Relaxed surfaces of NbTa2N (P4/nmm)

Miller indices refer to the conventional cell with roughly a = 3.2 Å, c = 11.1 Å. A slab's termination, or an adsorbate's site, needn't be the most stable one. Unless it was free, the lattice is the bulk crystal's, which may come from another functional.

A (001) slab (2 N, 2 Nb and 4 Ta atoms), relaxed in r2SCAN:
8
Lattice="3.1832 0 0 0 3.1832 0 0 0 24.3085" pbc="T T F"
N 0.796 0.796 7.451
Nb 2.387 2.387 7.778
Ta 0.796 0.796 9.629
Ta 2.387 2.387 11.32
Ta 0.796 0.796 12.988
Ta 2.387 2.387 14.68
Nb 0.796 0.796 16.531
N 2.387 2.387 16.858
